Relaxed point defects in BaTaNbSe4 (Pbcm)

Each is one defect in a periodic cell, named by the atoms that it adds and removes. Nearby atoms may have rearranged, and its site needn't be the most stable one. Unless it was free, the lattice is the bulk crystal's, which may come from another functional.

Se in place of one Nb atom (Ba16Nb15Se65Ta16, charge -3), loosely relaxed in r2SCAN:
112
Lattice="0 0 -14.1515 12.292 0 -7.0758 0 -16.2736 0" pbc="T T T"
Nb 11.233 -12.201 -19.477
Ba 11.124 -8.08 -19.398
Se 9.287 -2.492 -19.432
Se 12.276 -13.89 -17.736
Ta 8.153 -12.229 -17.706
Se 12.269 -10.584 -17.681
Se 6.119 -5.739 -17.67
Ta 10.26 -4.121 -17.661
Se 12.285 -2.439 -17.681
Se 6.162 -2.437 -17.645
Se 9.113 -13.877 -15.932
Nb 11.232 -12.26 -15.944
Nb 5.081 -12.244 -15.934
Se 9.23 -10.609 -15.945
Ba 7.334 -8.137 -15.902
Se 9.344 -5.775 -15.892
Nb 7.249 -4.14 -15.923
Se 9.218 -2.491 -15.925
Ba 11.112 -0.079 -15.936
Se 3.188 -5.653 -15.766
Ba 4.925 -0.046 -15.823
Ta 1.993 -12.221 -14.167
Ta 8.152 -12.209 -14.171
Se 6.107 -10.558 -14.173
Se 12.259 -10.567 -14.192
Se 6.358 -2.411 -14.231
Se 12.264 -13.865 -14.148
Se 6.116 -13.845 -14.141
Se 6.159 -5.676 -14.111
Ta 10.286 -4.089 -14.139
Ta 4.253 -3.862 -14.022
Se 1.702 -3.815 -13.25
Se 3.046 -13.84 -12.398
Se 9.211 -13.822 -12.389
Nb 5.055 -12.178 -12.402
Nb 11.222 -12.18 -12.403
Se 2.94 -10.56 -12.399
Se 9.107 -10.552 -12.405
Ba 4.866 -8.083 -12.415
Ba 11.094 -8.127 -12.387
Se 9.204 -5.701 -12.383
Nb 7.256 -4.022 -12.37
Se 9.359 -2.412 -12.37
Ba 1.215 -0.231 -12.428
Ba 7.265 -0.024 -12.374
Se 3.213 -5.439 -12.214
Se 3.937 -1.625 -12.22
Se 12.264 -13.849 -10.651
Se 6.112 -13.825 -10.647
Ta 2.002 -12.222 -10.631
Ta 8.142 -12.189 -10.632
Se 12.262 -10.566 -10.608
Se 6.095 -10.543 -10.63
Se 0.052 -5.756 -10.632
Se 6.179 -5.701 -10.625
Ta 10.275 -4.098 -10.609
Ta 4.305 -3.878 -10.499
Se 6.405 -2.426 -10.485
Ba 4.9 -0.076 -9.03
Se 2.968 -13.859 -8.853
Se 9.089 -13.845 -8.862
Nb 5.074 -12.226 -8.86
Nb 11.226 -12.243 -8.854
Se 3.064 -10.59 -8.861
Ba 1.185 -8.064 -8.855
Se 9.274 -5.793 -8.905
Se 3.199 -5.656 -8.86
Ba 11.03 0.001 -8.946
Se 9.222 -10.593 -8.847
Ba 7.294 -8.156 -8.849
Nb 7.235 -4.154 -8.808
Nb 1.038 -4.107 -8.809
Se 9.189 -2.493 -8.842
Se 3.005 -2.437 -8.754
Se 12.049 -5.976 -7.256
Se 12.054 -2.396 -7.177
Se 6.101 -13.875 -7.092
Se 12.262 -13.888 -7.075
Ta 2.002 -12.21 -7.092
Ta 8.14 -12.214 -7.085
Se 6.11 -10.568 -7.091
Se 12.262 -10.571 -7.101
Ta 10.144 -4.164 -7.104
Se 0.017 -2.431 -7.064
Se 6.157 -2.425 -7.078
Se 6.132 -5.753 -7.036
Se 0.034 -5.724 -7.037
Ta 4.124 -4.069 -7.034
Se 3.078 -13.825 -5.32
Se 9.221 -13.841 -5.325
Nb 5.082 -12.193 -5.32
Se 2.965 -10.561 -5.32
Se 9.122 -10.572 -5.316
Ba 4.948 -8.13 -5.301
Se 9.127 -5.74 -5.262
Nb 7.166 -4.069 -5.284
Nb 1.054 -4.047 -5.289
Se 3.181 -2.428 -5.255
Ba 1.205 -0.021 -5.315
Ba 7.318 -0.037 -5.321
Se 3.055 -5.687 -5.248
Se 6.109 -13.879 -3.556
Ta 2.008 -12.21 -3.553
Se 0.026 -5.734 -3.577
Se 6.125 -10.574 -3.533
Ta 4.117 -4.065 -3.472
Se 0.014 -2.442 -3.521
Se 2.962 -13.867 -1.786
Se 3.082 -10.604 -1.775
Ba 1.212 -8.108 -1.786
Nb 0.945 -4.132 -1.73
Se 2.994 -2.415 -1.75

Se in place of one Nb atom (Ba16Nb15Se65Ta16, charge -2, atomic moments summing to 0.6 μB), relaxed in r2SCAN:
112
Lattice="0 0 -14.1515 12.292 0 -7.0758 0 -16.2736 0" pbc="T T T"
Nb 11.233 -12.201 -19.479
Ba 11.12 -8.095 -19.413
Se 9.138 -5.738 -19.409
Se 9.295 -2.496 -19.428
Se 12.276 -13.888 -17.738
Ta 8.152 -12.23 -17.706
Se 12.265 -10.583 -17.683
Se 6.123 -5.738 -17.668
Se 12.281 -2.46 -17.665
Ta 10.269 -4.125 -17.642
Se 6.165 -2.435 -17.647
Se 9.111 -13.878 -15.932
Nb 11.231 -12.26 -15.946
Nb 5.08 -12.245 -15.935
Se 9.229 -10.609 -15.944
Ba 7.322 -8.15 -15.9
Se 9.328 -5.773 -15.879
Nb 7.239 -4.133 -15.921
Se 9.22 -2.492 -15.917
Ba 11.118 -0.064 -15.938
Se 3.189 -5.649 -15.772
Ba 4.924 -0.036 -15.831
Ta 1.992 -12.221 -14.168
Ta 8.15 -12.21 -14.171
Se 6.104 -10.561 -14.172
Se 12.257 -10.568 -14.193
Se 6.356 -2.404 -14.227
Se 12.262 -13.864 -14.149
Se 6.113 -13.844 -14.142
Se 6.154 -5.67 -14.109
Ta 10.286 -4.089 -14.132
Ta 4.254 -3.854 -14.027
Se 1.701 -3.808 -13.261
Se 3.044 -13.839 -12.398
Se 9.211 -13.824 -12.39
Nb 5.053 -12.178 -12.401
Nb 11.22 -12.18 -12.405
Se 2.94 -10.558 -12.401
Se 9.105 -10.552 -12.406
Ba 4.877 -8.09 -12.409
Ba 11.097 -8.138 -12.385
Se 9.203 -5.703 -12.384
Nb 7.26 -4.019 -12.369
Se 9.36 -2.405 -12.371
Ba 1.226 -0.234 -12.428
Ba 7.255 -0.012 -12.372
Se 3.217 -5.425 -12.214
Se 3.938 -1.643 -12.208
Se 12.263 -13.847 -10.652
Se 6.11 -13.824 -10.645
Ta 1.999 -12.219 -10.631
Ta 8.142 -12.19 -10.633
Se 12.261 -10.569 -10.609
Se 6.095 -10.545 -10.629
Se 0.04 -5.741 -10.622
Se 6.185 -5.697 -10.623
Ta 10.277 -4.098 -10.616
Ta 4.312 -3.877 -10.505
Se 6.413 -2.423 -10.482
Ba 11.03 -16.26 -8.955
Ba 4.901 -0.06 -9.017
Se 2.964 -13.857 -8.854
Se 9.086 -13.845 -8.863
Nb 5.071 -12.227 -8.86
Nb 11.224 -12.245 -8.855
Se 3.064 -10.589 -8.86
Ba 1.181 -8.08 -8.858
Se 9.268 -5.788 -8.909
Se 3.196 -5.653 -8.863
Se 9.223 -10.594 -8.849
Ba 7.292 -8.167 -8.846
Nb 7.23 -4.152 -8.799
Nb 1.034 -4.108 -8.806
Se 9.194 -2.501 -8.839
Se 3.01 -2.436 -8.758
Se 12.057 -5.98 -7.265
Se 12.053 -2.393 -7.192
Se 6.1 -13.874 -7.092
Se 12.262 -13.889 -7.076
Ta 2 -12.21 -7.093
Ta 8.139 -12.214 -7.087
Se 6.108 -10.57 -7.092
Se 12.261 -10.573 -7.104
Ta 10.158 -4.171 -7.107
Se 0.017 -2.432 -7.06
Se 6.159 -2.428 -7.073
Se 6.133 -5.753 -7.033
Se 0.035 -5.726 -7.031
Ta 4.126 -4.069 -7.033
Se 3.077 -13.824 -5.321
Se 9.222 -13.839 -5.326
Nb 5.081 -12.194 -5.32
Se 2.963 -10.562 -5.32
Se 9.119 -10.573 -5.316
Ba 4.948 -8.14 -5.296
Se 3.059 -5.687 -5.25
Nb 7.167 -4.072 -5.28
Nb 1.056 -4.048 -5.286
Se 3.181 -2.425 -5.258
Ba 1.202 -0.011 -5.311
Ba 7.32 -0.027 -5.319
Se 6.108 -13.878 -3.557
Ta 2.007 -12.211 -3.554
Se 0.026 -5.734 -3.577
Se 6.124 -10.577 -3.533
Ta 4.122 -4.064 -3.478
Se 0.014 -2.443 -3.523
Se 2.96 -13.867 -1.786
Se 3.082 -10.607 -1.776
Ba 1.22 -8.119 -1.8
Se 2.997 -2.414 -1.758
Nb 0.948 -4.131 -1.737

One interstitial Ba atom (Ba33Nb32Se128Ta32, charge +2), loosely relaxed in r2SCAN:
225
Lattice="-12.292 0 -14.1515 -12.292 0 14.1515 -12.292 16.2736 0" pbc="T T T"
Se -15.423 2.411 -12.458
Ba -10.887 0.011 -12.442
Se -15.462 5.669 -12.369
Ba -19.635 8.143 -12.363
Se -21.548 10.578 -12.385
Se -21.376 13.817 -12.388
Ba -14.274 0.073 -10.706
Se -12.205 2.39 -10.608
Ta -16.425 4.014 -10.613
Se -18.439 5.682 -10.594
Se -18.411 10.534 -10.624
Ta -20.442 12.179 -10.613
Se -24.52 13.899 -10.596
Se -21.425 10.54 -8.853
Nb -23.524 12.197 -8.851
Nb -17.379 12.156 -8.851
Se -21.502 13.809 -8.854
Se -15.456 2.35 -8.839
Nb -19.495 4.02 -8.838
Nb -13.325 3.972 -8.838
Se -15.334 5.611 -8.835
Ba -17.217 8.103 -8.844
Se -18.48 2.398 -7.053
Se -12.205 2.39 -7.068
Ta -16.424 4.011 -7.061
Ta -10.238 4.082 -7.069
Se -18.437 5.681 -7.084
Se -12.319 5.67 -7.091
Se -18.413 10.534 -7.075
Se -24.592 10.601 -7.073
Ta -20.443 12.179 -7.094
Ta -26.596 12.284 -7.062
Se -18.413 13.832 -7.099
Se -24.521 13.9 -7.107
Ba -14.275 0.072 -6.979
Ba -4.934 0.007 -5.325
Se -21.495 2.449 -5.288
Se -9.14 2.494 -5.302
Nb -13.349 4.031 -5.313
Nb -19.493 4.087 -5.288
Se -21.606 5.712 -5.294
Se -15.462 5.666 -5.305
Se -9.316 5.743 -5.295
Ba -19.636 8.143 -5.323
Ba -13.492 8.129 -5.318
Ba -25.777 8.159 -5.302
Se -27.682 10.636 -5.326
Se -21.548 10.578 -5.321
Se -15.384 10.575 -5.314
Nb -23.535 12.249 -5.319
Nb -17.385 12.213 -5.32
Se -21.376 13.817 -5.32
Se -15.271 13.842 -5.321
Se -27.639 13.9 -5.252
Ba -10.887 0.011 -5.25
Se -15.422 2.407 -5.217
Ba -17.588 0.014 -5.137
Se -6.154 2.448 -3.569
Se -18.421 10.535 -3.565
Se -24.577 10.575 -3.567
Se -12.28 10.556 -3.56
Se -12.296 2.386 -3.547
Se -18.5 2.452 -3.475
Ta -22.569 4.069 -3.521
Ta -16.443 4.068 -3.492
Ta -10.275 4.069 -3.541
Se -24.605 5.709 -3.509
Se -18.469 5.722 -3.512
Se -12.329 5.678 -3.547
Ta -26.608 12.224 -3.536
Ta -20.454 12.177 -3.544
Ta -14.314 12.197 -3.549
Se -30.761 13.816 -3.471
Se -18.421 13.828 -3.547
Se -24.57 13.874 -3.541
Ba -19.659 16.262 -1.859
Se -9.317 2.426 -1.774
Nb -25.637 4.023 -1.753
Nb -13.345 4.022 -1.771
Nb -7.212 4.069 -1.799
Se -15.331 5.684 -1.761
Se -9.219 5.694 -1.774
Ba -23.431 8.122 -1.754
Ba -17.244 8.127 -1.772
Ba -11.137 8.121 -1.786
Se -27.55 10.549 -1.784
Se -21.437 10.535 -1.783
Se -15.259 10.551 -1.768
Nb -29.68 12.153 -1.759
Nb -23.545 12.177 -1.782
Nb -17.388 12.155 -1.792
Nb -11.253 12.175 -1.77
Se -27.695 13.815 -1.758
Se -21.542 13.806 -1.79
Se -15.402 13.816 -1.798
Ba -25.785 16.254 -1.753
Se -21.611 2.426 -1.746
Se -15.473 2.414 -1.735
Nb -19.505 4.068 -1.727
Se -21.511 5.694 -1.747
Ba -31.951 16.261 -1.676
Se -6.208 2.455 -0.051
Se -18.466 13.819 -0.078
Se -24.591 2.386 0.023
Se -18.45 2.448 0.044
Se -12.307 2.42 0.019
Ta -22.567 4.068 0.021
Ta -16.414 4.084 0.017
Ta -10.276 4.068 0.001
Ta -4.151 4.071 -0.03
Se -24.619 5.679 0.021
Se -18.441 5.746 0.004
Se -12.311 5.707 -0.019
Se -6.176 5.724 -0.016
Se -30.714 10.535 0.018
Se -24.574 10.557 0.012
Se -18.433 10.553 0.006
Se -12.288 10.575 0.018
Ta -32.746 12.177 -0.011
Ta -26.607 12.198 -0.005
Ta -20.483 12.185 -0.018
Ta -14.315 12.226 -0.018
Se -30.71 13.827 -0.004
Se -24.573 13.845 -0.016
Se -12.273 13.874 -0.01
Ba -5.295 0.015 1.596
Se -21.419 13.855 1.749
Se -15.343 13.905 1.699
Ba -17.227 0.007 1.783
Ba -11.111 0.005 1.775
Se -9.201 2.449 1.769
Se -21.434 2.495 1.784
Se -15.34 2.465 1.783
Nb -25.642 4.033 1.789
Nb -19.464 4.139 1.788
Nb -13.338 4.101 1.774
Nb -7.201 4.088 1.763
Se -21.61 5.743 1.775
Se -15.448 5.732 1.778
Se -9.315 5.713 1.772
Ba -25.783 8.13 1.784
Ba -19.623 8.165 1.798
Ba -13.486 8.159 1.764
Se -27.676 10.575 1.76
Se -21.541 10.588 1.771
Se -15.388 10.64 1.773
Nb -29.676 12.213 1.77
Nb -23.536 12.232 1.764
Nb -11.243 12.248 1.767
Nb -17.417 12.254 1.751
Se -27.563 13.843 1.767
Se -18.435 2.446 3.533
Se -12.306 2.426 3.531
Se -6.185 2.398 3.526
Ta -10.271 4.067 3.544
Se -12.299 5.719 3.549
Se -24.565 10.55 3.517
Se -18.408 10.598 3.537
Se -12.299 10.601 3.524
Ta -26.602 12.191 3.53
Ta -20.463 12.215 3.53
Ta -14.303 12.285 3.51
Se -30.707 13.832 3.55
Se -24.575 13.842 3.547
Se -18.44 13.881 3.533
Ta -22.532 4.084 3.551
Ta -16.404 4.087 3.55
Se -24.614 5.671 3.566
Se -18.425 5.748 3.569
Se -21.557 2.441 5.315
Se -15.451 2.43 5.314
Se -9.328 2.413 5.315
Nb -13.33 4.048 5.313
Nb -19.464 4.068 5.313
Se -21.468 5.708 5.316
Se -15.318 5.699 5.315
Se -9.192 5.681 5.316
Ba -23.398 8.121 5.307
Ba -11.118 8.128 5.305
Ba -17.188 8.165 5.304
Se -27.55 10.537 5.299
Se -21.41 10.555 5.298
Se -15.254 10.655 5.299
Nb -23.538 12.167 5.3
Nb -17.376 12.244 5.301
Se -27.678 13.805 5.298
Se -21.552 13.819 5.298
Se -15.34 13.917 5.301
Ba -31.889 16.265 5.308
Ba -25.78 16.26 5.308
Ba -19.663 16.255 5.307
Se -18.436 2.446 7.092
Se -12.308 2.426 7.096
Ta -16.403 4.086 7.08
Ta -10.271 4.066 7.087
Se -18.423 5.748 7.055
Se -12.297 5.719 7.074
Se -24.568 10.55 7.086
Se -18.411 10.596 7.065
Ta -26.603 12.192 7.067
Ta -20.464 12.215 7.066
Se -24.574 13.842 7.055
Se -18.439 13.88 7.07
Ba -11.112 0.004 8.838
Se -15.339 2.466 8.848
Nb -19.463 4.138 8.839
Ba -19.621 8.165 8.816
Se -21.542 10.586 8.824
Nb -23.536 12.231 8.837
Se -21.419 13.854 8.848
Nb -13.338 4.102 8.853
Se -15.448 5.733 8.85
Nb -17.418 12.251 8.851
Se -12.306 2.421 10.607
Ta -16.414 4.086 10.613
Se -18.441 5.747 10.62
Se -18.432 10.55 10.598
Ta -20.482 12.182 10.615
Se -24.574 13.845 10.619
Se -15.472 2.416 12.366
Se -15.33 5.687 12.39
Ba -17.244 8.127 12.383
Se -21.436 10.533 12.381
Se -21.541 13.804 12.385
Ba -25.785 16.256 12.37

One Ba vacancy (Ba31Nb32Se128Ta32, charge -2), relaxed in r2SCAN:
223
Lattice="-12.292 0 -14.1515 -12.292 0 14.1515 -12.292 16.2736 0" pbc="T T T"
Se -15.309 2.472 -12.381
Se -15.481 5.745 -12.382
Ba -19.597 8.134 -12.384
Se -21.521 10.536 -12.383
Se -21.491 13.856 -12.383
Se -12.261 2.486 -10.692
Se -24.526 13.791 -10.661
Ta -16.406 4.069 -10.611
Se -18.45 5.705 -10.596
Se -18.424 10.56 -10.629
Ta -20.477 12.196 -10.643
Ba -25.605 16.269 -9.116
Se -15.421 2.403 -8.857
Nb -13.325 4.059 -8.871
Nb -23.544 12.148 -8.858
Nb -17.39 12.178 -8.85
Se -21.549 13.791 -8.854
Nb -19.485 4.029 -8.843
Se -15.338 5.686 -8.844
Ba -17.245 8.127 -8.849
Se -21.408 10.539 -8.847
Se -18.445 2.415 -7.061
Se -12.308 2.423 -7.1
Ta -16.406 4.057 -7.084
Ta -10.274 4.082 -7.076
Se -18.445 5.706 -7.091
Se -12.309 5.723 -7.09
Se -24.574 10.551 -7.057
Se -18.42 10.561 -7.066
Ta -26.602 12.205 -7.076
Ta -20.459 12.199 -7.078
Se -24.575 13.854 -7.124
Se -18.435 13.861 -7.106
Ba -11.14 0.013 -5.357
Ba -17.24 0.011 -5.288
Ba -4.948 0.011 -5.319
Se -15.338 2.449 -5.306
Se -21.492 2.451 -5.297
Se -9.2 2.451 -5.314
Nb -19.486 4.092 -5.305
Nb -13.339 4.091 -5.318
Se -21.602 5.722 -5.315
Se -15.46 5.71 -5.31
Se -9.31 5.721 -5.298
Ba -25.784 8.147 -5.306
Ba -13.493 8.147 -5.31
Ba -19.626 8.153 -5.313
Se -27.682 10.595 -5.301
Se -21.536 10.593 -5.303
Se -15.39 10.595 -5.314
Nb -23.537 12.239 -5.319
Nb -17.387 12.243 -5.317
Se -27.557 13.859 -5.306
Se -21.42 13.864 -5.318
Se -15.265 13.859 -5.308
Se -12.307 2.417 -3.559
Se -6.152 2.415 -3.551
Se -24.566 10.568 -3.553
Se -18.417 10.572 -3.551
Se -12.281 10.55 -3.556
Se -18.463 2.414 -3.539
Ta -22.566 4.083 -3.536
Ta -16.422 4.061 -3.537
Ta -10.271 4.063 -3.538
Se -24.601 5.724 -3.523
Se -18.447 5.716 -3.532
Se -12.309 5.707 -3.53
Ta -26.603 12.211 -3.536
Ta -20.455 12.216 -3.542
Ta -14.31 12.205 -3.539
Se -30.727 13.861 -3.509
Se -24.567 13.858 -3.535
Se -18.416 13.86 -3.531
Se -15.466 2.41 -1.766
Se -9.313 2.407 -1.77
Se -21.619 2.453 -1.753
Nb -13.344 4.033 -1.772
Nb -7.193 4.029 -1.769
Nb -19.489 4.054 -1.77
Se -21.475 5.713 -1.784
Se -15.344 5.678 -1.77
Se -9.191 5.674 -1.767
Ba -23.387 8.136 -1.771
Ba -17.25 8.127 -1.767
Ba -11.094 8.12 -1.782
Se -27.559 10.558 -1.765
Se -21.41 10.567 -1.769
Se -15.27 10.553 -1.775
Nb -11.251 12.147 -1.758
Nb -29.682 12.178 -1.765
Nb -23.53 12.188 -1.772
Nb -17.369 12.193 -1.773
Se -27.685 13.826 -1.767
Se -21.53 13.833 -1.773
Se -15.347 13.839 -1.763
Ba -25.775 16.262 -1.783
Ba -19.612 16.263 -1.77
Nb -25.616 4.059 -1.741
Ba -32.005 16.266 -1.711
Se -18.475 2.431 0.021
Se -12.309 2.416 0.011
Se -6.147 2.417 0.015
Ta -22.553 4.117 0.014
Ta -16.424 4.065 0.002
Ta -10.269 4.06 0.002
Ta -4.113 4.069 0
Se -18.454 5.716 -0.006
Se -12.305 5.706 -0.015
Se -6.158 5.704 -0.018
Se -24.593 5.769 -0.014
Se -12.283 10.503 0.003
Se -30.716 10.561 0.016
Se -24.563 10.572 0.013
Se -18.416 10.575 0.005
Ta -32.769 12.197 0.027
Ta -26.603 12.215 0.001
Ta -20.45 12.22 -0.002
Ta -14.291 12.188 -0.002
Se -30.736 13.849 -0.007
Se -12.234 13.79 0.046
Se -24.566 13.861 -0.015
Se -18.407 13.863 -0.012
Se -24.553 2.486 0.079
Ba -17.279 0.013 1.774
Ba -11.103 0.014 1.773
Ba -4.907 0.016 1.773
Se -15.349 2.446 1.77
Se -9.19 2.446 1.77
Se -21.566 2.452 1.77
Nb -19.533 4.102 1.77
Nb -13.343 4.089 1.77
Nb -7.192 4.09 1.77
Nb -25.63 4.157 1.77
Se -15.461 5.713 1.77
Se -9.311 5.715 1.769
Se -21.6 5.776 1.77
Ba -13.483 8.14 1.767
Ba -25.777 8.16 1.768
Ba -19.602 8.166 1.768
Se -27.68 10.601 1.768
Se -21.524 10.603 1.768
Se -15.39 10.58 1.768
Nb -29.682 12.237 1.768
Nb -23.526 12.246 1.768
Nb -17.378 12.237 1.768
Nb -11.231 12.157 1.768
Se -15.244 13.844 1.768
Se -27.565 13.869 1.769
Se -21.407 13.871 1.769
Se -18.475 2.431 3.519
Se -12.308 2.416 3.528
Se -6.147 2.418 3.524
Ta -22.554 4.117 3.526
Ta -16.425 4.065 3.538
Ta -10.27 4.06 3.539
Se -18.455 5.716 3.545
Se -12.282 10.503 3.535
Se -24.563 10.571 3.526
Se -18.415 10.574 3.533
Ta -26.602 12.215 3.535
Ta -20.449 12.219 3.538
Ta -14.29 12.188 3.538
Se -30.736 13.848 3.544
Se -18.407 13.862 3.549
Se -12.306 5.706 3.553
Se -24.593 5.769 3.553
Se -24.566 13.86 3.552
Ba -32.004 16.266 5.241
Se -15.466 2.41 5.306
Se -9.314 2.407 5.309
Se -21.619 2.452 5.292
Nb -13.344 4.033 5.312
Nb -19.489 4.054 5.31
Se -21.476 5.712 5.324
Se -15.344 5.678 5.309
Se -9.191 5.674 5.306
Ba -23.386 8.136 5.313
Ba -17.25 8.127 5.309
Ba -11.095 8.12 5.324
Se -27.559 10.558 5.302
Se -21.41 10.567 5.306
Se -15.27 10.553 5.313
Nb -23.53 12.188 5.309
Nb -17.369 12.193 5.309
Se -27.685 13.826 5.303
Se -21.53 13.832 5.309
Se -15.347 13.838 5.299
Ba -25.775 16.262 5.314
Ba -19.612 16.263 5.301
Se -18.464 2.414 7.078
Se -12.307 2.416 7.099
Ta -16.421 4.06 7.077
Ta -10.271 4.062 7.078
Se -18.447 5.715 7.07
Se -12.309 5.706 7.068
Se -24.567 10.568 7.092
Se -18.418 10.572 7.09
Ta -26.604 12.211 7.072
Ta -20.455 12.217 7.079
Se -24.566 13.858 7.072
Se -18.415 13.861 7.068
Se -15.338 2.449 8.847
Nb -19.486 4.091 8.845
Se -15.46 5.709 8.849
Ba -19.626 8.153 8.848
Se -21.536 10.593 8.84
Ba -11.14 0.013 8.903
Nb -13.339 4.091 8.858
Nb -23.537 12.239 8.856
Nb -17.387 12.243 8.854
Se -21.42 13.864 8.855
Se -12.308 2.423 10.64
Ta -16.406 4.057 10.625
Se -18.445 5.706 10.629
Se -18.42 10.56 10.604
Ta -20.459 12.198 10.614
Se -24.576 13.854 10.661
Se -15.421 2.404 12.396
Se -15.338 5.686 12.383
Ba -17.245 8.127 12.39
Se -21.408 10.539 12.384
Se -21.549 13.791 12.389
Ba -25.603 16.269 12.651
